Relaxed structures from a DFT study of a free-standing (101) film of 6 cation layers cut from tetragonal (P42/nmc) HfO2; indexed on a 3.6 × 3.6 × 5.2 Å cell, bare, doped with 2 La for Hf and 1 O vacancy per 45 Å² cell

They can include metastable forms, forms that only their symmetry keeps from distorting, and reference structures, such as a clean host or a free molecule. Many lattices were held, and may come from another functional. Learned potentials proposed many of the starting structures, and made any amorphous part.

A film (22 Hf, 2 La and 47 O atoms), relaxed in r2SCAN+rVV10:
71
Lattice="7.1306 0 0 3.5653 6.2695 0 0 0 30.8" pbc="T T F"
O 10.163 5.977 6.978
O 3.554 0.308 7.074
O 5.553 3.493 7.196
O 8.909 3.467 7.605
Hf 5.464 1.115 7.857
Hf 3.791 4.379 7.938
Hf 7.138 4.624 7.986
Hf 2.101 1.449 8.187
O 5.344 5.703 8.649
O 3.871 2.325 8.744
O 7.191 1.648 8.774
O 8.455 5.892 9.13
O 6.676 3.992 9.877
O 3.546 4.557 9.957
O 2.088 1.447 10.257
Hf 5.462 5.522 10.808
O 5.386 1.578 10.911
Hf 7.355 2.327 10.886
Hf 3.684 2.673 10.992
Hf 9.134 5.738 11.089
O 0.301 0.298 11.637
O 8.918 3.713 11.565
O 7.159 5.899 11.765
O 4.894 3.983 12.053
O 3.095 2.008 12.85
O 7.114 2.563 12.923
O 9.192 5.749 13.235
Hf 9.003 3.551 13.747
Hf 3.783 0.358 13.88
O 5.36 5.883 13.884
Hf 7.213 0.689 13.966
Hf 5.56 3.765 14.044
O 5.335 1.754 14.547
O 7.406 4.585 14.591
O 3.579 3.942 14.703
O 1.318 2.011 15.015
O 6.632 0.053 15.828
O 3.551 0.582 15.903
O 5.61 3.775 16.195
Hf 5.422 1.576 16.753
O 8.918 3.925 16.812
Hf 3.769 4.657 16.802
Hf 7.204 4.973 16.945
Hf 1.96 1.817 16.993
O 3.81 2.626 17.546
O 5.308 6.06 17.46
O 7.138 1.99 17.683
O 4.834 0.036 18.021
O 6.631 4.356 18.811
O 3.519 4.887 18.832
O 2.034 1.822 19.169
Hf 5.393 5.922 19.608
O 5.313 1.955 19.734
Hf 3.619 3.063 19.832
Hf 7.282 2.646 19.863
Hf 9.028 6.089 20.03
O 8.834 4.02 20.441
O 7.34 0.594 20.452
O 3.43 0.15 20.721
O 4.905 4.456 20.941
O 3.565 2.582 21.819
O 6.947 2.72 21.928
O 9.01 6.076 22.127
Hf 3.663 0.741 22.772
Hf 5.245 3.68 22.797
La 8.85 3.814 22.9
La 7.127 0.668 23.407
O 6.682 5.069 23.367
O 2.044 1.541 23.687
O 5.09 1.849 23.822
O 3.773 4.665 23.753

A film (22 Hf, 2 La and 47 O atoms), relaxed in r2SCAN+rVV10:
71
Lattice="7.1306 0 0 3.5653 6.2695 0 0 0 30.6" pbc="T T F"
O 3.548 0.26 7.012
O 7.132 0.259 7.015
O 5.342 3.676 7.201
O 8.909 3.691 7.192
Hf 3.558 4.631 7.83
Hf 7.128 4.632 7.831
Hf 1.78 1.397 7.925
Hf 5.345 1.426 7.933
O 3.555 2.309 8.511
O 7.133 2.313 8.505
O 5.343 5.795 8.738
O 8.904 5.803 8.728
O 3.559 4.434 9.895
O 7.126 4.433 9.898
O 1.776 1.634 10.141
O 5.346 1.651 10.125
Hf 3.557 2.544 10.73
Hf 7.13 2.545 10.728
Hf 5.343 5.649 10.793
Hf 8.908 5.636 10.772
O 7.113 0.248 11.374
O 3.573 0.255 11.365
O 5.34 3.75 11.611
O 8.912 3.756 11.611
O 3.547 2.358 12.813
O 7.142 2.36 12.806
O 8.904 5.843 13.105
O 5.347 5.89 13.075
Hf 3.571 0.482 13.671
Hf 7.115 0.481 13.669
Hf 5.342 3.586 13.678
Hf 8.908 3.624 13.701
O 3.589 4.468 14.283
O 7.095 4.456 14.299
O 1.772 1.709 14.531
O 5.352 1.724 14.522
O 3.646 0.303 15.738
O 7.046 0.302 15.749
O 5.334 3.764 16.036
O 8.915 3.921 15.958
Hf 1.772 1.52 16.544
Hf 5.344 1.557 16.62
Hf 3.581 4.681 16.62
Hf 7.103 4.676 16.622
O 7.196 2.465 17.129
O 3.485 2.444 17.151
O 5.356 5.907 17.329
O 8.898 5.924 17.585
O 1.747 1.621 18.838
O 5.355 2.089 18.78
O 3.759 4.518 18.764
O 6.921 4.5 18.788
Hf 3.502 2.543 19.443
Hf 7.175 2.553 19.486
Hf 5.329 5.868 19.464
Hf 8.894 5.64 19.624
O 3.612 0.471 19.97
O 7.032 0.477 20.048
O 8.939 3.673 20.28
O 4.034 2.714 21.349
O 6.85 2.83 21.46
O 5.333 5.422 21.473
O 8.832 5.728 21.704
Hf 8.734 3.78 22.466
La 7.081 0.534 22.664
La 3.533 0.611 22.68
Hf 5.286 3.635 22.684
O 1.73 1.925 23.197
O 3.436 4.429 23.329
O 7.11 4.509 23.44
O 5.331 1.83 23.588

A film (22 Hf, 2 La and 47 O atoms), relaxed in r2SCAN+rVV10:
71
Lattice="7.1306 0 0 3.5653 6.2695 0 0 0 30.6" pbc="T T F"
O 3.534 0.294 7.015
O 7.103 0.299 6.988
O 5.338 3.711 7.186
O 8.88 3.725 7.177
Hf 3.541 4.669 7.824
Hf 7.109 4.662 7.811
Hf 1.766 1.437 7.912
Hf 5.331 1.453 7.919
O 7.118 2.33 8.521
O 3.538 2.369 8.468
O 5.298 5.832 8.719
O 8.908 5.831 8.718
O 3.549 4.464 9.904
O 7.096 4.476 9.868
O 1.787 1.662 10.123
O 5.306 1.684 10.107
Hf 3.543 2.58 10.709
Hf 7.117 2.572 10.717
Hf 5.332 5.676 10.776
Hf 8.893 5.67 10.765
O 7.099 0.321 11.306
O 3.559 0.258 11.401
O 5.36 3.772 11.603
O 8.853 3.785 11.587
O 3.508 2.404 12.767
O 7.148 2.388 12.837
O 5.292 5.911 13.054
O 8.932 5.863 13.083
Hf 7.105 0.514 13.645
Hf 3.557 0.504 13.663
Hf 5.325 3.624 13.668
Hf 8.892 3.629 13.68
O 7.085 4.545 14.203
O 3.565 4.439 14.352
O 5.253 1.744 14.483
O 1.855 1.727 14.557
O 7.061 0.379 15.65
O 3.66 0.29 15.8
O 5.409 3.79 15.995
O 8.81 3.909 15.959
Hf 1.771 1.583 16.586
Hf 5.32 1.575 16.566
Hf 3.539 4.691 16.58
Hf 7.075 4.707 16.597
O 3.526 2.547 16.942
O 7.131 2.405 17.281
O 5.22 5.926 17.337
O 9.201 5.996 17.525
O 7.257 4.75 18.692
O 3.425 4.415 18.861
O 5.02 1.631 18.964
O 2.034 1.773 19.041
Hf 8.89 5.754 19.522
La 7.093 2.597 19.713
La 5.328 5.807 19.668
Hf 3.569 2.676 19.941
O 5.261 3.717 20.694
O 3.852 0.268 20.844
O 6.779 0.314 20.792
O 8.913 3.967 20.863
O 3.596 2.536 22.097
O 5.286 5.765 22.208
O 6.952 2.557 22.275
Hf 5.288 3.815 22.649
Hf 3.476 0.515 22.815
Hf 7.121 0.545 22.814
Hf 8.845 3.537 22.835
O 3.336 4.72 23.423
O 7.261 4.76 23.422
O 5.291 0.885 23.569
O 1.754 1.574 23.612

A film (22 Hf, 2 La and 47 O atoms), relaxed in r2SCAN+rVV10:
71
Lattice="7.1306 0 0 3.5653 6.2695 0 0 0 30.6" pbc="T T F"
O 3.556 0.326 7.015
O 7.122 0.319 7.051
O 5.328 3.74 7.208
O 8.924 3.742 7.208
Hf 3.561 4.683 7.838
Hf 1.781 1.466 7.945
Hf 5.347 1.468 7.946
Hf 7.126 4.694 7.853
O 7.127 2.401 8.49
O 3.561 2.352 8.555
O 5.371 5.851 8.746
O 8.876 5.851 8.746
O 3.56 4.503 9.892
O 7.125 4.488 9.939
O 1.749 1.69 10.14
O 5.373 1.691 10.139
Hf 3.561 2.596 10.743
Hf 7.126 2.603 10.732
Hf 5.343 5.69 10.8
Hf 8.908 5.69 10.799
O 3.561 0.353 11.329
O 7.125 0.275 11.436
O 5.296 3.793 11.62
O 8.954 3.793 11.619
O 7.126 2.438 12.79
O 3.559 2.413 12.869
O 5.393 5.89 13.092
O 8.857 5.889 13.093
Hf 3.56 0.541 13.672
Hf 7.125 0.526 13.67
Hf 5.338 3.635 13.707
Hf 8.911 3.635 13.707
O 3.56 4.572 14.233
O 7.124 4.436 14.419
O 1.696 1.738 14.528
O 5.423 1.739 14.527
O 3.561 0.398 15.683
O 7.124 0.338 15.793
O 5.239 3.804 16.009
O 9.01 3.803 16.009
Hf 1.765 1.573 16.603
Hf 5.352 1.571 16.602
Hf 7.125 4.698 16.593
Hf 3.559 4.761 16.604
O 7.124 2.542 17.04
O 3.559 2.32 17.383
O 5.462 5.925 17.399
O 8.788 5.923 17.4
O 3.561 4.548 18.695
O 1.658 1.859 18.928
O 5.46 1.855 18.924
O 7.125 4.427 18.905
Hf 3.56 2.658 19.493
La 5.352 5.781 19.735
La 8.899 5.777 19.736
Hf 7.12 2.634 19.804
O 7.124 0.715 20.656
O 2.12 3.562 20.815
O 5.014 3.558 20.809
O 3.562 0.915 20.854
O 7.13 2.796 21.964
O 5.207 5.829 22.302
O 9.048 5.828 22.307
Hf 7.128 0.842 22.621
Hf 3.562 0.509 22.84
Hf 5.37 3.793 22.796
Hf 8.888 3.793 22.798
O 1.916 1.764 23.407
O 5.21 1.765 23.404
O 3.564 4.06 23.565
O 7.127 4.783 23.585

A film (22 Hf, 2 La and 47 O atoms), relaxed in r2SCAN+rVV10:
71
Lattice="7.1306 0 0 3.5653 6.2695 0 0 0 31" pbc="T T F"
O 7.703 5.912 7.012
O 7.183 0.242 7.109
O 5.184 3.429 7.229
O 8.958 3.402 7.638
Hf 5.271 1.051 7.89
Hf 6.945 4.314 7.97
Hf 3.598 4.56 8.02
Hf 1.505 1.384 8.223
O 5.393 5.639 8.684
O 3.546 1.585 8.808
O 6.865 2.259 8.778
O 9.409 5.826 9.163
O 4.062 3.928 9.912
O 7.188 4.491 9.99
O 1.519 1.383 10.294
Hf 5.276 5.457 10.843
Hf 3.383 2.267 10.925
O 5.353 1.513 10.951
Hf 7.053 2.61 11.026
Hf 8.73 5.671 11.12
O 8.948 3.651 11.602
O 3.308 0.234 11.666
O 3.573 5.837 11.79
O 5.842 3.915 12.089
O 7.643 1.951 12.888
O 3.622 2.505 12.958
O 8.673 5.678 13.275
Hf 8.859 3.49 13.797
Hf 6.955 0.29 13.889
O 5.373 5.816 13.878
Hf 3.514 0.622 13.993
Hf 5.186 3.711 14.081
O 5.4 1.686 14.567
O 3.338 4.519 14.641
O 7.15 3.882 14.758
O 2.299 1.95 15.045
O 4.027 0.007 15.874
O 7.235 0.507 15.892
O 5.134 3.71 16.261
Hf 5.299 1.545 16.732
O 8.959 3.841 16.84
Hf 6.986 4.569 16.899
Hf 1.675 1.677 17.018
Hf 3.527 4.941 16.967
O 6.968 2.493 17.556
O 5.414 5.909 17.558
O 3.61 1.988 17.737
O 5.839 0.006 17.887
O 7.218 4.624 18.985
O 3.646 4.441 19.071
O 1.656 1.752 19.176
O 5.336 2.073 19.645
Hf 3.402 2.598 19.878
Hf 7.163 2.771 19.93
La 5.364 5.725 20.113
La 8.97 5.906 20.1
O 3.493 0.78 20.913
O 8.895 3.581 21.008
O 7.277 0.949 21.245
O 6.258 3.859 21.387
O 3.863 2.947 22.171
O 8.861 5.937 22.559
O 5.617 5.948 22.78
Hf 3.704 1.035 22.893
Hf 9.12 3.907 23.07
Hf 7.269 0.6 23.206
Hf 5.549 3.907 23.233
O 1.857 1.922 23.663
O 5.617 1.839 23.785
O 3.651 4.877 23.925
O 7.368 4.117 23.988

A film (22 Hf, 2 La and 47 O atoms), relaxed in r2SCAN+rVV10:
71
Lattice="7.1306 0 0 3.5653 6.2695 0 0 0 30.8" pbc="T T F"
O 3.597 1.158 6.991
O 9.032 3.825 7.204
O 7.124 0.573 7.289
O 5.252 3.789 7.297
Hf 1.905 1.659 8.016
Hf 5.3 1.664 8
Hf 7.156 4.606 7.962
Hf 3.549 4.894 7.955
O 7.199 2.721 8.605
O 5.672 5.945 8.618
O 8.647 5.908 8.601
O 3.503 2.723 8.97
O 3.59 5.272 9.988
O 5.58 1.545 10.138
O 7.14 4.634 10.136
O 1.528 1.493 10.284
Hf 5.449 5.725 10.8
Hf 8.848 5.747 10.77
Hf 7.127 2.72 10.859
Hf 3.564 2.524 10.99
O 3.569 0.529 11.4
O 5.227 3.701 11.434
O 9.091 3.766 11.525
O 5.814 0.175 12.536
O 7.28 2.335 12.895
O 5.138 6.04 12.852
O 3.505 2.45 13.067
O 7.478 4.832 13.479
Hf 8.944 3.495 13.823
Hf 3.553 0.505 13.854
La 5.42 3.697 13.901
Hf 7.114 0.516 13.989
O 3.339 4.741 14.419
O 1.833 1.585 14.696
O 5.165 1.312 14.862
O 6.594 6.018 15.724
O 8.496 3.715 15.918
O 7.113 0.509 16.097
O 5.545 3.515 16.334
Hf 1.778 1.327 16.803
La 3.457 4.551 16.918
Hf 5.521 1.553 17.065
Hf 7.083 4.601 17.145
O 3.52 2.139 17.363
O 7.331 2.348 17.803
O 8.713 5.856 17.838
O 5.395 5.86 17.92
O 5.326 1.779 19.231
O 7.061 4.46 19.213
O 3.539 4.42 19.268
O 1.844 1.578 19.581
Hf 7.162 2.517 20.023
Hf 8.899 5.582 20.041
Hf 5.351 5.675 20.038
Hf 3.581 2.517 20.054
O 7.041 0.331 20.598
O 3.645 0.281 20.69
O 5.39 3.71 20.93
O 8.832 3.733 20.878
O 3.522 2.41 22.065
O 7.183 2.359 22.117
O 5.317 5.911 22.193
O 8.937 5.787 22.286
Hf 7.104 0.46 22.847
Hf 3.557 0.481 22.868
Hf 5.347 3.541 22.962
Hf 8.91 3.52 22.958
O 3.597 4.496 23.608
O 7.098 4.532 23.583
O 5.315 1.61 23.727
O 1.856 1.62 23.809

A film (22 Hf, 2 La and 47 O atoms), relaxed in r2SCAN+rVV10:
71
Lattice="7.1306 0 0 3.5653 6.2695 0 0 0 31.1" pbc="T T F"
O 3.742 1.305 7.013
O 8.889 3.704 7.111
O 7.198 0.376 7.248
O 5.285 3.674 7.575
Hf 5.514 1.451 7.946
Hf 1.986 1.578 7.948
Hf 3.429 4.659 8.001
Hf 7.168 4.392 8.19
O 8.722 5.715 8.635
O 7.291 2.44 8.749
O 5.974 6.048 8.8
O 3.049 2.885 9.133
O 3.703 5.348 9.924
O 5.28 1.571 9.975
O 7.174 4.393 10.289
O 1.557 1.44 10.757
Hf 8.903 5.637 10.794
Hf 5.506 5.648 10.912
Hf 6.911 2.351 11.002
Hf 3.478 2.412 11.09
O 5.172 3.616 11.542
O 3.693 0.398 11.57
O 9.327 3.93 11.76
O 6.312 0.535 12.108
O 5.219 6.004 13.002
O 7.31 2.496 13.07
O 3.478 2.405 13.198
O 7.614 4.967 13.591
Hf 8.956 3.537 13.905
Hf 3.438 0.522 14.016
Hf 7.145 0.58 14.03
La 5.433 3.731 13.955
O 3.343 4.826 14.432
O 5.237 1.238 14.806
O 1.735 1.594 14.843
O 6.501 5.958 15.855
O 8.496 3.843 15.999
O 7.099 0.486 16.216
O 5.581 3.493 16.381
La 3.449 4.515 16.939
Hf 1.781 1.228 16.957
Hf 5.518 1.551 17.097
O 3.548 2.076 17.088
Hf 7.087 4.564 17.264
O 7.372 2.379 17.859
O 8.633 5.922 17.99
O 5.374 5.742 18.082
O 5.293 2.122 19.226
O 3.091 4.089 19.172
O 7.064 4.429 19.445
O 2.013 1.595 19.532
Hf 7.277 2.382 19.988
O 7.098 0.258 20.128
Hf 8.969 5.41 20.07
Hf 5.499 5.812 20.16
Hf 3.661 2.559 20.306
O 3.818 0.37 20.795
O 8.75 3.575 21.162
O 4.913 4.094 21.194
O 6.57 2.168 21.934
O 1.787 0.201 22.282
O 9.167 5.782 22.314
O 3.5 2.408 22.439
Hf 3.83 0.379 22.878
Hf 5.316 3.469 23.094
Hf 9.074 3.733 23.148
Hf 7.191 0.693 23.22
O 7.068 4.647 23.486
O 3.727 4.634 23.864
O 5.269 1.507 24.007
O 8.297 2.134 24.087
